Relaxed structures from a DFT study of one K atom on free-standing monolayer 1H-WS2 with two neighbouring empty S columns

They can include metastable forms and reference structures, such as a clean host or a free molecule. Learned potentials proposed many of the starting structures, and made any amorphous part.

A slab (KS50W27, net moment 1 μB), relaxed in r2SCAN+rVV10:
78
Lattice="14.2655 8.2362 0 -14.2655 8.2362 0 0 0 17" pbc="T T F"
S -2.195 15.192 6.036
S 2.196 1.27 6.08
S -2.326 4.009 6.086
S 0.756 4.006 6.08
S -5.537 4.11 6.09
S 3.936 4.08 6.093
S 7.134 4.123 6.094
S -3.959 6.846 6.089
S -0.793 6.849 6.083
S 2.37 6.84 6.088
S -10.448 6.9 6.096
S -7.172 6.872 6.092
S 5.553 6.866 6.095
S 8.774 6.883 6.091
S -8.775 9.609 6.095
S -5.554 9.615 6.095
S -2.363 9.636 6.088
S 0.791 9.629 6.086
S 3.951 9.633 6.09
S 7.166 9.618 6.092
S 10.441 9.603 6.078
S -3.923 12.391 6.09
S 5.521 12.374 6.092
S -0.732 12.47 6.081
S 2.295 12.464 6.094
W -2.169 2.157 7.619
W 0.613 2.17 7.623
W 3.88 2.25 7.65
W -7.145 5.037 7.647
W -3.941 4.996 7.643
W -0.782 4.987 7.634
W 2.355 4.988 7.645
W 5.535 5.023 7.65
W 8.744 5.049 7.647
W -12.116 7.716 7.641
W -8.785 7.787 7.648
W -5.559 7.773 7.647
W -2.373 7.781 7.643
W 0.789 7.777 7.643
W 3.954 7.784 7.647
W 7.164 7.785 7.647
W 10.412 7.794 7.637
W -7.157 10.523 7.65
W -3.951 10.548 7.647
W 5.551 10.537 7.647
W 8.778 10.519 7.644
W -0.774 10.576 7.643
W 2.353 10.57 7.644
W -2.317 13.345 7.642
W 3.907 13.312 7.645
W 0.754 13.504 7.637
W -0.711 16.008 7.612
S 2.175 1.273 9.205
S -2.318 3.999 9.179
S 0.746 3.997 9.19
S -5.536 4.11 9.2
S 3.933 4.083 9.203
S 7.137 4.125 9.204
S -3.956 6.844 9.2
S -0.793 6.843 9.196
S 2.366 6.841 9.201
S -10.453 6.899 9.193
S -7.172 6.871 9.203
S 5.554 6.868 9.201
S 8.782 6.887 9.196
S -8.775 9.607 9.204
S -5.551 9.614 9.201
S -2.36 9.635 9.2
S 0.79 9.629 9.199
S 3.948 9.635 9.201
S 7.168 9.618 9.201
S 10.46 9.603 9.191
S -3.919 12.393 9.2
S 5.519 12.375 9.201
S -0.73 12.473 9.199
S 2.291 12.465 9.188
S -2.176 15.206 9.225
K -0.765 1.497 10.964

A slab (KS50W27, net moment 1 μB), relaxed in r2SCAN+rVV10:
78
Lattice="14.2655 8.2362 0 -14.2655 8.2362 0 0 0 17" pbc="T T F"
S 2.193 1.269 5.743
S 0.751 3.991 5.746
S -5.528 4.109 5.74
S 7.145 4.127 5.743
S -3.949 6.846 5.741
S -0.79 6.842 5.741
S 2.367 6.839 5.74
S -10.436 6.893 5.746
S -7.161 6.868 5.74
S 5.558 6.867 5.744
S 8.782 6.887 5.743
S 12.08 6.975 5.698
S -5.542 9.618 5.744
S -2.352 9.641 5.74
S 0.794 9.633 5.74
S 3.954 9.632 5.741
S 7.172 9.617 5.741
S 10.453 9.608 5.736
S -3.912 12.399 5.742
S 5.529 12.37 5.742
S -0.721 12.485 5.736
S -2.319 3.999 5.751
S 3.936 4.079 5.751
S -8.766 9.607 5.751
S 2.302 12.467 5.751
W -2.172 2.148 7.295
W 0.617 2.152 7.297
W 3.884 2.244 7.303
W -7.134 5.033 7.297
W -3.933 4.996 7.296
W -0.781 4.981 7.299
W 2.348 4.989 7.297
W 5.547 5.026 7.298
W 8.753 5.055 7.299
W -12.096 7.699 7.297
W -8.773 7.777 7.297
W -5.549 7.773 7.297
W -2.366 7.785 7.297
W 0.79 7.78 7.297
W 3.956 7.782 7.297
W 7.169 7.786 7.297
W 10.413 7.799 7.295
W -7.141 10.529 7.298
W 5.557 10.533 7.297
W 8.784 10.518 7.296
W -3.94 10.554 7.297
W -0.766 10.585 7.296
W 2.358 10.57 7.296
W 3.921 13.308 7.299
W -2.307 13.355 7.295
W 0.77 13.517 7.295
W -0.733 16.045 7.29
S -2.321 3.998 8.842
S 3.936 4.097 8.845
S 5.559 6.871 8.85
S -8.751 9.599 8.845
S -5.537 9.616 8.85
S 2.3 12.465 8.842
S 2.17 1.255 8.859
S 0.749 3.992 8.851
S -5.527 4.108 8.852
S 7.148 4.128 8.854
S -3.948 6.845 8.852
S -0.79 6.845 8.853
S 2.365 6.844 8.853
S -10.437 6.892 8.851
S -7.158 6.865 8.853
S 8.784 6.89 8.85
S 12.084 6.977 8.887
S -2.351 9.641 8.851
S 0.793 9.634 8.852
S 3.953 9.633 8.852
S 7.173 9.618 8.851
S 10.454 9.607 8.854
S -3.908 12.4 8.851
S 5.531 12.368 8.852
S -0.721 12.486 8.854
K 3.814 2.204 11.302

A slab (KS50W27, net moment 1 μB), relaxed in r2SCAN+rVV10:
78
Lattice="14.2655 8.2362 0 -14.2655 8.2362 0 0 0 17" pbc="T T F"
S 0.712 4.039 5.9
S -5.546 4.124 5.949
S -2.374 4.129 5.916
S 3.956 4.099 5.893
S 7.177 4.155 5.948
S -10.415 6.836 5.909
S 2.383 6.835 5.931
S -7.171 6.882 5.94
S -3.974 6.896 5.931
S -0.799 6.889 5.922
S -8.754 9.624 5.897
S 0.813 9.618 5.936
S 3.986 9.603 5.946
S -5.539 9.653 5.936
S -2.357 9.657 5.934
S -0.711 12.447 5.93
S 2.359 12.387 5.94
S 5.599 6.868 5.951
S 8.856 6.924 5.991
S 12.215 7.059 6.031
S 7.187 9.612 5.959
S 10.448 9.635 5.963
S 5.54 12.349 5.953
S -3.871 12.442 5.962
S 2.08 1.228 6.092
W 3.881 2.252 7.376
W 0.358 2.29 7.492
W -2.228 2.379 7.491
W -7.144 5.045 7.501
W 2.352 4.965 7.46
W 5.556 5.024 7.492
W -3.969 5.066 7.496
W -0.805 5.056 7.488
W 8.787 5.075 7.517
W -12.073 7.536 7.51
W -8.802 7.795 7.474
W -5.564 7.812 7.492
W -2.378 7.813 7.493
W 0.796 7.775 7.486
W 3.979 7.761 7.499
W 7.199 7.789 7.522
W -7.143 10.546 7.488
W 2.391 10.524 7.503
W 5.572 10.515 7.515
W 8.774 10.538 7.516
W -3.933 10.575 7.498
W -0.756 10.56 7.495
W 3.935 13.274 7.511
W -2.245 13.365 7.525
W 0.828 13.363 7.503
W 10.481 7.841 7.558
W -0.386 15.857 7.672
S 3.908 4.032 8.997
S 2.374 6.806 9.032
S -7.183 6.901 9.039
S -8.818 9.623 8.994
S -5.549 9.647 9.047
S 0.727 4.01 9.056
S -5.544 4.142 9.061
S -2.359 4.132 9.067
S 7.156 4.136 9.05
S -10.427 6.891 9.085
S -3.974 6.9 9.055
S -0.794 6.885 9.053
S 5.575 6.851 9.058
S 8.825 6.904 9.079
S -2.355 9.65 9.054
S 0.807 9.604 9.053
S 3.974 9.593 9.067
S 7.183 9.616 9.079
S 10.459 9.674 9.069
S -3.877 12.41 9.06
S -0.698 12.422 9.072
S 2.35 12.39 9.071
S 5.545 12.359 9.067
S 0.989 0.644 9.199
S -2.116 15.182 9.159
K -11.148 9.985 11.107

A slab (KS50W27, net moment 1 μB), relaxed in r2SCAN+rVV10:
78
Lattice="14.2655 8.2362 0 -14.2655 8.2362 0 0 0 17" pbc="T T F"
S 0.846 0.5 5.971
S 0.756 3.977 6.031
S 3.95 4.022 6.034
S -5.533 4.139 6.034
S -2.346 4.161 5.998
S 7.18 4.164 6.022
S 2.404 6.808 6.043
S -7.1 6.89 6.026
S -3.932 6.893 6.024
S -0.754 6.87 6.028
S 5.585 6.871 6.028
S 8.811 6.924 6.032
S -10.365 7.029 6.028
S -8.647 9.618 5.985
S -5.489 9.641 6.017
S -2.329 9.62 6.019
S 0.847 9.614 6.031
S 3.984 9.631 6.031
S 7.175 9.65 6.029
S 10.46 9.66 6.034
S -3.904 12.393 6.015
S -0.747 12.372 5.985
S 5.521 12.423 6.045
S 2.341 12.47 6.042
S -2.191 15.168 5.994
W -0.449 15.671 7.542
W 0.249 2.221 7.574
W -2.237 2.443 7.587
W 2.368 4.937 7.585
W -0.778 5.035 7.595
W 5.577 5.03 7.582
W -7.121 5.068 7.591
W -3.955 5.073 7.592
W 8.781 5.08 7.577
W -8.678 7.825 7.589
W -5.508 7.814 7.589
W -2.34 7.796 7.591
W 0.831 7.772 7.589
W 3.992 7.776 7.587
W 7.187 7.813 7.582
W 10.451 7.827 7.573
W -11.637 8.346 7.574
W -10.193 10.376 7.571
W -0.748 10.528 7.583
W 8.778 10.549 7.587
W -7.055 10.57 7.581
W -3.904 10.554 7.581
W 2.403 10.569 7.586
W 5.564 10.563 7.589
W -2.296 13.305 7.571
W 0.681 13.325 7.576
W 3.92 13.39 7.591
S 0.765 3.964 9.148
S 3.956 4.024 9.127
S -5.533 4.135 9.147
S 7.188 4.168 9.137
S 2.407 6.809 9.132
S 5.59 6.871 9.139
S 8.819 6.923 9.122
S -10.374 7.035 9.148
S 0.844 9.62 9.143
S 3.983 9.631 9.144
S 7.177 9.644 9.143
S 10.462 9.648 9.135
S -3.898 12.401 9.135
S 5.52 12.42 9.135
S 2.328 12.475 9.13
S -2.177 15.17 9.125
S -2.35 4.155 9.186
S -7.099 6.891 9.154
S -3.933 6.896 9.158
S -0.753 6.874 9.157
S -13.452 8.702 9.17
S -8.641 9.627 9.172
S -5.486 9.648 9.15
S -2.33 9.629 9.151
S -0.753 12.384 9.168
K -11.276 9.896 11.029

A slab (KS50W27, net moment 1 μB), relaxed in r2SCAN+rVV10:
78
Lattice="14.2655 8.2362 0 -14.2655 8.2362 0 0 0 17" pbc="T T F"
K 2.921 1.793 6.002
S 0.775 0.518 7.747
S 0.776 3.987 7.798
S 4.003 4.137 7.814
S -5.527 4.153 7.81
S -2.345 4.189 7.768
S 7.197 4.161 7.845
S 2.413 6.824 7.827
S -10.437 6.926 7.77
S -7.178 6.921 7.836
S -3.962 6.921 7.806
S -0.762 6.896 7.798
S 5.626 6.888 7.828
S 8.852 6.918 7.844
S -2.336 9.647 7.813
S 0.839 9.609 7.809
S 4.011 9.606 7.806
S 7.212 9.638 7.812
S -8.728 9.658 7.822
S -5.522 9.66 7.829
S 10.48 9.66 7.821
S -3.871 12.406 7.835
S -0.697 12.4 7.796
S 2.382 12.382 7.789
S 5.557 12.38 7.808
S -2.161 15.165 7.811
W 0.224 2.264 9.36
W 4.098 2.402 9.428
W -2.225 2.478 9.366
W 2.419 4.962 9.378
W -7.129 5.062 9.366
W -3.957 5.095 9.366
W -0.769 5.065 9.357
W 5.598 5.071 9.402
W -12.144 7.462 9.351
W -8.812 7.848 9.38
W -5.547 7.827 9.378
W -2.351 7.812 9.37
W 0.826 7.779 9.367
W 4.01 7.779 9.375
W 7.226 7.82 9.381
W 10.489 7.835 9.383
W -0.733 10.542 9.373
W 2.422 10.526 9.366
W 5.592 10.54 9.367
W -7.104 10.551 9.406
W -3.909 10.564 9.384
W 8.801 10.561 9.37
W -5.456 13.316 9.393
W -2.241 13.317 9.385
W 0.848 13.305 9.37
W 3.941 13.306 9.356
W -0.431 15.722 9.382
S 0.761 3.981 10.918
S -5.527 4.156 10.923
S 2.405 6.829 10.919
S -10.456 6.916 10.939
S -7.18 6.907 10.912
S -3.954 6.912 10.935
S -0.759 6.885 10.931
S 5.622 6.909 10.942
S 8.852 6.929 10.929
S -5.506 9.646 10.948
S -2.325 9.638 10.939
S 0.845 9.607 10.928
S 4.009 9.616 10.932
S 7.209 9.651 10.932
S 10.481 9.673 10.924
S -3.864 12.403 10.942
S 2.392 12.385 10.938
S 5.549 12.387 10.917
S 0.861 0.559 10.957
S -2.338 4.193 10.958
S 3.993 4.168 10.998
S 7.202 4.165 10.951
S -8.703 9.62 10.99
S -0.684 12.396 10.957
S -2.152 15.174 10.964

A slab (KS50W27, net moment 1 μB), relaxed in r2SCAN+rVV10:
78
Lattice="14.2655 8.2362 0 -14.2655 8.2362 0 0 0 17" pbc="T T F"
K -1.248 1.821 5.961
S 0.875 0.548 7.813
S 0.759 3.992 7.848
S -2.356 4.205 7.826
S -10.419 6.914 7.831
S -0.763 6.9 7.848
S -0.689 12.4 7.838
S 2.388 12.386 7.84
S -2.137 15.18 7.843
S 3.991 4.097 7.862
S -5.536 4.158 7.861
S 7.187 4.153 7.891
S 2.413 6.816 7.87
S -7.179 6.923 7.89
S -3.967 6.925 7.858
S 5.62 6.877 7.87
S 8.853 6.915 7.885
S -2.338 9.647 7.857
S 0.842 9.609 7.855
S 4.009 9.605 7.854
S 7.206 9.636 7.86
S -8.751 9.657 7.875
S -5.531 9.66 7.876
S 10.472 9.663 7.872
S -3.872 12.407 7.873
S 5.555 12.38 7.864
W 0.229 2.272 9.418
W -2.233 2.482 9.425
W 2.412 4.953 9.42
W -7.132 5.064 9.421
W -3.965 5.1 9.42
W -0.775 5.071 9.411
W 5.587 5.061 9.446
W -12.104 7.475 9.41
W -8.808 7.844 9.437
W -5.549 7.83 9.431
W -2.353 7.816 9.418
W 0.828 7.778 9.413
W 4.008 7.774 9.419
W 7.224 7.814 9.423
W 10.497 7.833 9.424
W -0.733 10.543 9.416
W 2.422 10.526 9.414
W 5.59 10.535 9.417
W -3.911 10.567 9.426
W 8.794 10.564 9.418
W -5.458 13.313 9.433
W -2.238 13.323 9.418
W 0.85 13.31 9.416
W 3.943 13.301 9.416
W -0.396 15.728 9.421
W 4.07 2.373 9.476
W -7.111 10.547 9.455
S 0.884 0.57 11.01
S 0.755 3.99 10.973
S -5.531 4.154 10.976
S -2.345 4.2 11.014
S 3.987 4.151 11.036
S 7.198 4.165 10.993
S 2.406 6.821 10.963
S -10.438 6.906 11.008
S -7.175 6.908 10.97
S -3.956 6.918 10.987
S -0.759 6.894 10.98
S 5.62 6.902 10.984
S 8.857 6.926 10.968
S -8.709 9.622 11.039
S -2.328 9.644 10.983
S 0.843 9.607 10.973
S 4.006 9.609 10.979
S 7.208 9.643 10.979
S -5.507 9.652 10.996
S 10.476 9.667 10.971
S -3.859 12.409 10.979
S -0.687 12.4 10.995
S 2.386 12.383 10.991
S 5.551 12.379 10.973
S -2.133 15.179 10.995

A slab (KS50W27, net moment 1 μB), relaxed in r2SCAN+rVV10:
78
Lattice="14.2655 8.2362 0 -14.2655 8.2362 0 0 0 17" pbc="T T F"
K 0.916 15.063 6.037
S -2.325 3.986 7.812
S 0.748 3.972 7.806
S -5.532 4.105 7.8
S 3.932 4.07 7.796
S -3.949 6.837 7.798
S -0.791 6.828 7.799
S 2.364 6.826 7.796
S -10.435 6.885 7.812
S -7.16 6.864 7.798
S 5.55 6.858 7.799
S 8.773 6.881 7.8
S 12.079 6.981 7.774
S -12.077 9.485 7.795
S -8.764 9.6 7.796
S -5.542 9.611 7.799
S -2.353 9.633 7.799
S 0.791 9.623 7.8
S 3.949 9.625 7.8
S 7.164 9.611 7.799
S 10.438 9.603 7.8
S -7.126 12.354 7.796
S -3.912 12.397 7.803
S 5.528 12.364 7.803
S -0.722 12.492 7.808
S 2.301 12.466 7.821
W -2.191 2.136 9.363
W 0.623 2.126 9.36
W -7.137 5.03 9.356
W -3.936 4.988 9.356
W -0.784 4.964 9.355
W 2.351 4.971 9.352
W 5.534 5.013 9.35
W 8.744 5.047 9.353
W -12.086 7.688 9.378
W -8.77 7.781 9.355
W -5.549 7.767 9.353
W -2.366 7.774 9.353
W 0.789 7.766 9.353
W 3.951 7.772 9.352
W 7.159 7.777 9.353
W 10.399 7.793 9.358
W 13.511 7.841 9.386
W -10.378 10.472 9.35
W -7.149 10.517 9.35
W -3.943 10.547 9.353
W 5.551 10.527 9.356
W 8.772 10.514 9.356
W -0.768 10.578 9.356
W 2.355 10.561 9.357
W 3.925 13.302 9.365
W -2.312 13.353 9.363
W 0.777 13.515 9.38
S 2.197 1.269 10.922
S -2.324 3.99 10.905
S 0.75 3.976 10.905
S -5.532 4.105 10.913
S 3.934 4.069 10.905
S -3.949 6.839 10.909
S -0.79 6.83 10.908
S 2.365 6.826 10.908
S -10.422 6.888 10.918
S -7.159 6.867 10.911
S 5.549 6.855 10.905
S 8.769 6.879 10.909
S -8.765 9.604 10.907
S -5.544 9.611 10.905
S -2.354 9.632 10.908
S 0.79 9.621 10.91
S 3.948 9.621 10.91
S 7.163 9.608 10.911
S 10.434 9.602 10.918
S -7.129 12.353 10.906
S -3.92 12.392 10.909
S 5.533 12.361 10.915
S -0.731 12.476 10.923
S 2.306 12.454 10.912
S 12.058 6.972 10.963

A slab (KS50W27, net moment 1 μB), relaxed in r2SCAN+rVV10:
78
Lattice="14.2655 8.2362 0 -14.2655 8.2362 0 0 0 17" pbc="T T F"
S 12.047 6.99 6.038
S 2.186 1.284 6.079
S -2.335 4.008 6.095
S 0.74 3.992 6.096
S -5.542 4.123 6.087
S 3.923 4.086 6.095
S 7.127 4.134 6.094
S -0.8 6.847 6.092
S 2.354 6.843 6.092
S -10.43 6.905 6.081
S -7.168 6.885 6.089
S -3.959 6.857 6.091
S 5.539 6.872 6.095
S 8.758 6.896 6.092
S -8.775 9.621 6.093
S -5.554 9.629 6.095
S 0.78 9.639 6.09
S 3.938 9.638 6.09
S 7.153 9.625 6.089
S 10.424 9.62 6.082
S -2.364 9.65 6.092
S -3.929 12.41 6.092
S 5.523 12.378 6.084
S -0.74 12.494 6.078
S 2.297 12.471 6.088
W 0.613 2.141 7.641
W -2.203 2.154 7.638
W 3.877 2.252 7.65
W -7.147 5.047 7.643
W -3.946 5.005 7.644
W -0.794 4.981 7.645
W 2.341 4.988 7.648
W 8.734 5.064 7.647
W -12.093 7.702 7.622
W -8.78 7.798 7.645
W -5.558 7.785 7.647
W -2.376 7.792 7.648
W 0.779 7.784 7.648
W 3.941 7.789 7.648
W 7.148 7.794 7.647
W 10.388 7.811 7.643
W 13.499 7.86 7.615
W -7.159 10.534 7.65
W 5.541 10.544 7.644
W 8.762 10.531 7.644
W -3.953 10.565 7.647
W -0.777 10.596 7.645
W 2.345 10.578 7.644
W 3.917 13.318 7.635
W -2.321 13.372 7.638
W 0.769 13.533 7.62
W 5.523 5.029 7.65
S 2.178 1.264 9.205
S -2.336 4.004 9.189
S 0.738 3.988 9.194
S -5.543 4.122 9.2
S 3.922 4.086 9.204
S 7.129 4.135 9.204
S -0.801 6.845 9.201
S 2.354 6.843 9.204
S -10.443 6.901 9.189
S -7.169 6.881 9.201
S -3.959 6.854 9.202
S 5.539 6.874 9.202
S 8.762 6.898 9.2
S 12.068 7 9.227
S -8.774 9.617 9.203
S -5.552 9.628 9.201
S 0.781 9.64 9.201
S 3.938 9.642 9.2
S 7.153 9.628 9.201
S 10.427 9.62 9.2
S -2.363 9.651 9.201
S -3.922 12.414 9.197
S 5.519 12.381 9.197
S -0.731 12.51 9.193
S 2.292 12.483 9.179
K 0.912 15.075 10.962
